Relaxed crystal structures

Tl4TeO5 (P-1), relaxed in r2SCAN+rVV10:
{"group": "P-1", "cell": {"a": 6.037, "b": 7.95, "c": 8.67, "alpha": 66.29, "beta": 105.44, "gamma": 105.9}, "sites": [["Tl", "2i", 0.296, 0.5809, 0.6065], ["Tl", "2i", 0.5066, 0.2745, 0.0076], ["Tl", "2i", 0.6885, 0.9367, 0.3804], ["Tl", "2i", 0.9078, 0.6831, 0.7922], ["Te", "2i", 0.0934, 0.8446, 0.1766], ["O", "2i", 0.8261, -0.0058, 0.0625], ["O", "2i", -0.0367, 0.7137, 0.3827], ["O", "2i", 0.3588, 0.7275, 0.2536], ["O", "2i", 0.2729, 0.0409, 0.2538], ["O", "2i", 0.902, 0.6579, 0.0866]]}

Tl4TeO3 (P-1), relaxed in r2SCAN+rVV10:
{"group": "P-1", "cell": {"a": 6.501, "b": 6.166, "c": 11.053, "alpha": 57.54, "beta": 70.09, "gamma": 82.35}, "sites": [["Tl", "2i", 0.6095, 0.2539, 0.7994], ["Tl", "2i", 0.7743, 0.6385, 0.8904], ["Tl", "2i", 0.6562, 0.1567, 0.2803], ["Tl", "2i", 0.792, 0.5462, 0.3938], ["Te", "1a", 0, 0, 0], ["Te", "1b", 0, 0, 0.5], ["O", "2i", 0.3052, 0.9149, 0.9609], ["O", "2i", 0.0933, 0.3681, 0.8778], ["O", "2i", 0.0011, -0.0195, 0.1801]]}

Tl4TeO5 (P-1), relaxed in r2SCAN+rVV10:
{"group": "P-1", "cell": {"a": 7.022, "b": 7.131, "c": 7.813, "alpha": 74.05, "beta": 73.79, "gamma": 86.07}, "sites": [["Tl", "2i", 0.2118, 0.3815, 0.1031], ["Tl", "2i", 0.2203, 0.3764, 0.5997], ["Tl", "2i", 0.3748, 0.7917, 0.2105], ["Tl", "2i", 0.383, 0.7761, 0.7082], ["Te", "1a", 0, 0, 0], ["Te", "1b", 0, 0, 0.5], ["O", "2i", 0.0082, 0.7199, 0.0757], ["O", "2i", 0.013, 0.7211, 0.5593], ["O", "2i", 0.0549, 0.015, 0.2324], ["O", "2i", 0.2812, 0.0102, 0.8954], ["O", "2i", 0.2819, 0.0132, 0.4567]]}

Tl3HgTeO5 (P-1), relaxed in r2SCAN+rVV10:
{"group": "P-1", "cell": {"a": 6.145, "b": 7.799, "c": 8.491, "alpha": 66.88, "beta": 97.14, "gamma": 103.59}, "sites": [["Tl", "2i", 0.2788, 0.5472, 0.594], ["Hg", "2i", 0.5145, 0.6578, 0.026], ["Tl", "2i", 0.645, 0.9391, 0.361], ["Tl", "2i", 0.9193, 0.6969, 0.7864], ["Te", "2i", 0.1134, 0.8556, 0.1588], ["O", "2i", 0.854, 0.9952, 0.0951], ["O", "2i", 1.0123, 0.7347, 0.3879], ["O", "2i", 0.3771, 0.7496, 0.2013], ["O", "2i", 0.3023, 0.068, 0.2012], ["O", "2i", 0.9345, 0.651, 0.1033]]}

Tl4TeO5 (P-1), relaxed in r2SCAN+rVV10:
{"group": "P-1", "cell": {"a": 6.038, "b": 9.865, "c": 7.452, "alpha": 115.45, "beta": 101.88, "gamma": 105.11}, "sites": [["Tl", "2i", 0.807, 0.2896, 0.4373], ["Tl", "2i", 0.4205, 0.4221, 0.7047], ["Tl", "2i", 0.6091, 0.1142, 0.7959], ["Tl", "1c", 0, 0.5, 0], ["Tl", "1b", 0, 0, 0.5], ["Te", "2i", 0.1996, 0.1843, 0.1294], ["O", "2i", 0.1496, 0.9503, 0.917], ["O", "2i", 0.5325, 0.2728, 0.145], ["O", "2i", 0.2016, 0.387, 0.3366], ["O", "2i", 0.3263, 0.1475, 0.353], ["O", "2i", 0.068, 0.2174, 0.9061]]}

Tl3AuTeO5 (P-1), relaxed in r2SCAN+rVV10:
{"group": "P-1", "cell": {"a": 6.177, "b": 8.703, "c": 7.304, "alpha": 112.11, "beta": 100.35, "gamma": 101.55}, "sites": [["Tl", "2i", 0.7591, 0.294, 0.5118], ["Tl", "2i", 0.339, 0.4119, 0.7303], ["Tl", "2i", 0.5642, 0.128, 0.84], ["Au", "1c", 0, 0.5, 0], ["Au", "1b", 0, 0, 0.5], ["Te", "2i", 0.1479, 0.1898, 0.1689], ["O", "2i", 0.1725, 0.9732, 0.9398], ["O", "2i", 0.4673, 0.2828, 0.2186], ["O", "2i", 0.0827, 0.3715, 0.3725], ["O", "2i", 0.2231, 0.0932, 0.3661], ["O", "2i", 0.0661, 0.2729, 0.9626]]}

Tl3AuTeO5 (P-1), relaxed in r2SCAN+rVV10:
{"group": "P-1", "cell": {"a": 5.918, "b": 7.144, "c": 8.887, "alpha": 107.36, "beta": 96.9, "gamma": 102.67}, "sites": [["Tl", "2i", 0.3143, 0.1874, 0.6163], ["Tl", "2i", 0.547, 0.2823, 1.0055], ["Tl", "2i", 0.7162, 0.3556, 0.4122], ["Au", "2i", 0.0888, 0.5443, 0.1933], ["Te", "2i", 0.1001, 0.0428, 0.1861], ["O", "2i", 0.8147, 0.0374, 0.0381], ["O", "2i", 0.9702, 0.1162, 0.3736], ["O", "2i", 0.3975, 1.0229, 0.2685], ["O", "2i", 0.244, 0.3274, 0.2196], ["O", "2i", 0.9396, 0.7599, 0.1538]]}

Tl3AuTeO5 (P-1), relaxed in r2SCAN:
{"group": "P-1", "cell": {"a": 5.946, "b": 7.186, "c": 9.026, "alpha": 104.83, "beta": 98.64, "gamma": 102.17}, "sites": [["Tl", "2i", 0.3034, 0.1934, 0.6168], ["Tl", "2i", 0.5407, 0.2783, 0.0024], ["Tl", "2i", 0.7119, 0.3399, 0.4083], ["Au", "2i", 0.0909, 0.5392, 0.1894], ["Te", "2i", 0.1015, 0.039, 0.1839], ["O", "2i", 0.815, 0.0358, 0.0337], ["O", "2i", 0.9701, 0.1072, 0.3634], ["O", "2i", 0.3995, 0.0186, 0.2703], ["O", "2i", 0.2436, 0.3185, 0.2116], ["O", "2i", 0.9442, 0.7609, 0.158]]}

Tl4TeO5 (P41), relaxed in r2SCAN+rVV10:
{"group": "P4_1", "cell": {"a": 9.605, "c": 7.825}, "sites": [["Tl", "4a", 0.7918, 0.0823, 0.2482], ["Tl", "4a", 0.4153, 0.2961, 0.2501], ["Tl", "4a", 0.1961, 0.92, 0.25], ["Tl", "4a", 0.5791, 0.7007, 0.2493], ["Te", "4a", 0.5, 0.0001, -0.0003], ["O", "4a", 0.5174, 0.0334, 0.2498], ["O", "4a", 0.6347, 0.1448, 0.9714], ["O", "4a", 0.3533, 0.1356, 0.9915], ["O", "4a", 0.3652, 0.8548, 0.0286], ["O", "4a", 0.6462, 0.8636, 0.008]]}

Tl4TeO5 (P21), relaxed in r2SCAN+rVV10:
{"group": "P2_1", "cell": {"a": 8.789, "b": 5.691, "c": 7.31, "beta": 98.52}, "sites": [["Tl", "2a", 0.0793, 0.78, 0.6653], ["Tl", "2a", 0.2567, 0.7714, 0.2495], ["Tl", "2a", 0.3255, 0.25, 0.5791], ["Tl", "2a", 0.5352, 0.2506, 0.1905], ["Te", "2a", 0.1534, 0.2853, 0.9852], ["O", "2a", 0.9567, 0.105, 0.9832], ["O", "2a", 0.2722, 0.0109, 0.9636], ["O", "2a", 0.3349, 0.4779, 0.9988], ["O", "2a", 0.0955, 0.3279, 0.7267], ["O", "2a", 0.1776, 0.2666, 0.249]]}
